Relaxed surfaces of Pd5Fe2Pt2 (C2/m)

Miller indices refer to the conventional cell with roughly a = 4.8 Å, b = 8.3 Å, c = 6.6 Å, beta = 89.5°. A slab's termination, or an adsorbate's site, needn't be the most stable one. Unless it was free, the lattice is the bulk crystal's, which may come from another functional.

A (001) slab (4 Fe, 10 Pd and 4 Pt atoms, net moment 18.1 μB), relaxed in r2SCAN:
18
Lattice="4.7939 0 0 2.4156 4.1408 0 0 0 25.1653" pbc="T T F"
Pd 0.867 1.345 7.121
Pd 5.61 4.069 7.121
Pt 3.272 2.649 7.222
Pd 4.788 0.011 9.285
Fe 2.398 1.356 9.273
Fe 4.83 2.753 9.273
Pd 1.608 0.033 11.426
Pt 3.957 1.457 11.391
Pd 6.37 2.769 11.426
Pd 3.16 0.012 13.739
Pd 5.607 1.417 13.739
Pt 3.227 2.728 13.774
Pd 4.775 0.034 15.881
Fe 2.354 1.433 15.892
Fe 4.786 2.83 15.892
Pt 3.911 1.537 17.943
Pd 1.574 0.116 18.044
Pd 6.316 2.84 18.044

A (13-1) slab (10 Fe, 25 Pd and 10 Pt atoms, net moment 46 μB), relaxed in r2SCAN:
45
Lattice="8.1444 0 0 -3.9682 7.1517 0 0 0 23.4089" pbc="T T F"
Pd 0.027 0.006 7.179
Pd 2.699 0.041 7.207
Pd 5.464 0.032 7.203
Pt -1.293 2.403 7.226
Pd 4.016 2.448 7.192
Pd 0.206 4.702 7.195
Pt 5.447 4.763 7.24
Fe 1.331 2.301 7.334
Fe 2.862 4.846 7.35
Fe 1.414 0.811 9.38
Pt 1.536 5.59 9.412
Fe 4.176 5.564 9.353
Pt 4.017 0.79 9.51
Pd 6.917 0.765 9.467
Pd 0.1 3.17 9.451
Pd 2.789 3.187 9.452
Pd 5.464 3.236 9.523
Pd -1.305 5.592 9.456
Pt 0.22 1.57 11.627
Pd 2.945 6.287 11.647
Fe 2.843 1.597 11.687
Pd 5.494 1.579 11.7
Pd 1.556 3.945 11.709
Fe 4.207 3.927 11.722
Pd -2.531 6.338 11.704
Pt -1.314 3.953 11.782
Pd 0.137 6.388 11.762
Pd 1.586 2.287 13.886
Pt 3.033 4.734 13.899
Pd 0.133 4.758 13.942
Pd 4.262 2.336 13.957
Pd -1.195 2.354 13.958
Fe -2.508 4.712 14.028
Pd -3.757 7.083 13.953
Pt 1.546 7.085 13.997
Fe -1.094 7.111 14.056
Fe 4.188 0.678 16.059
Fe 5.719 3.223 16.075
Pt 1.603 0.76 16.169
Pd 6.844 0.822 16.214
Pt 0.199 3.121 16.183
Pd 3.034 3.075 16.217
Pd -1.121 5.517 16.23
Pd 1.587 5.492 16.206
Pd 4.351 5.482 16.202

A (201) slab (10 Fe, 25 Pd and 10 Pt atoms, net moment 46.5 μB), relaxed in r2SCAN:
45
Lattice="8.1444 0 0 3.9007 7.1495 0 0 0 23.3562" pbc="T T F"
Pd 4.089 0.762 7.143
Pd 2.627 3.225 7.143
Pd 1.392 0.826 7.183
Pd 6.824 0.821 7.182
Pt 5.522 3.278 7.234
Pt 9.24 5.484 7.19
Pd 3.989 5.597 7.182
Fe 8.127 3.157 7.299
Fe 6.664 5.622 7.299
Fe 2.744 0.013 9.335
Fe 1.326 2.402 9.335
Pt 3.94 2.339 9.375
Pd 6.813 2.405 9.444
Pd 5.374 4.828 9.444
Pd 5.387 0.027 9.455
Pt 0.127 0.075 9.451
Pd 2.604 4.716 9.455
Pd 8.073 4.792 9.485
Pd 8.218 1.677 11.646
Pt 10.679 6.339 11.62
Pd 5.408 6.411 11.646
Pd 2.739 1.626 11.678
Pd 5.405 1.574 11.71
Pd 3.971 3.99 11.71
Fe 9.473 4.002 11.678
Pt 6.844 4.063 11.737
Fe 8.05 6.4 11.678
Pd 6.81 0.847 13.912
Pt 5.351 3.176 13.905
Pd 8.236 3.224 13.901
Pd 4.005 5.573 13.912
Pd 9.45 5.609 13.872
Pd 6.775 5.685 13.901
Fe 4.152 0.849 14.021
Pt 1.538 0.913 13.982
Fe 2.734 3.238 14.021
Fe 5.496 0.094 16.057
Fe 2.715 4.779 16.057
Pt 12.001 7.123 16.122
Pd 2.851 0.027 16.213
Pd 4.086 2.425 16.173
Pd 6.799 2.431 16.174
Pd 1.39 2.49 16.213
Pd 5.39 4.804 16.174
Pt 8.284 4.917 16.166
